Relaxed surfaces of Ag2Ge13O24 (P21/c)

Miller indices refer to the conventional cell with roughly a = 35.1 Å, b = 4.4 Å, c = 5.3 Å, beta = 96.3°. A slab's termination, or an adsorbate's site, needn't be the most stable one. Unless it was free, the lattice is the bulk crystal's, which may come from another functional.

A (100) slab (4 Ag, 26 Ge and 48 O atoms), relaxed in r2SCAN with the first 60 atoms held:
78
Lattice="4.4116 0 0 0 5.3048 0 0 0 46.8086" pbc="T T F"
O 0.811 0.503 11.468
O 1.395 3.155 11.468
O 3.091 1.748 12.431
O 3.526 4.4 12.431
Ge 4.398 0.576 13.182
Ge 2.219 3.228 13.182
O 0.864 2.086 13.899
O 1.342 4.738 13.899
O 3.546 0.658 14.839
O 3.071 3.31 14.839
Ge 0.004 2.158 15.579
Ge 2.202 4.81 15.579
O 1.346 1.012 16.308
O 0.86 3.664 16.308
O 3.552 2.228 17.237
O 3.066 4.881 17.237
Ge 2.206 1.078 17.981
Ge 0 3.731 17.981
O 1.347 2.585 18.711
O 0.859 5.237 18.711
O 3.067 1.148 19.641
O 3.551 3.801 19.641
Ge 2.205 2.651 20.381
Ge 0.001 5.304 20.381
O 0.86 1.505 21.115
O 1.346 4.157 21.115
O 3.551 0.069 22.043
O 3.066 2.721 22.043
Ge 0 1.572 22.782
Ge 2.206 4.225 22.782
O 1.346 0.424 23.518
O 0.86 3.077 23.518
O 3.551 1.641 24.446
O 3.066 4.293 24.446
Ge 2.206 0.493 25.183
Ge 0 3.145 25.183
O 1.345 1.997 25.92
O 0.86 4.649 25.92
O 3.066 0.561 26.849
O 3.552 3.213 26.849
Ge 2.206 2.066 27.584
Ge 0 4.718 27.584
O 0.861 0.917 28.323
O 1.345 3.569 28.323
O 3.066 2.133 29.252
O 3.552 4.785 29.252
Ge 4.411 0.986 29.985
Ge 2.206 3.639 29.985
O 0.861 2.489 30.726
O 1.345 5.142 30.726
O 3.552 1.053 31.655
O 3.065 3.706 31.655
Ge 0 2.559 32.386
Ge 2.206 5.212 32.386
O 1.346 1.409 33.129
O 0.86 4.062 33.129
O 3.551 2.626 34.058
O 3.066 5.278 34.058
Ge 2.21 1.48 34.788
Ge 4.408 4.132 34.788
Ag 1.104 0.005 7.317
Ag 1.102 2.657 7.317
Ag 3.325 1.331 8.35
Ag 3.293 3.984 8.35
Ge 2.185 1.564 10.758
Ge 0.02 4.216 10.758
O 0.864 0.33 35.52
O 1.342 2.982 35.52
O 3.07 1.552 36.458
O 3.548 4.204 36.458
Ge 0.014 0.405 37.185
Ge 2.192 3.057 37.185
O 0.884 1.89 37.927
O 1.322 4.542 37.927
O 3.601 0.478 38.881
O 3.016 3.13 38.881
Ge 4.397 2.074 39.607
Ge 2.22 4.726 39.607
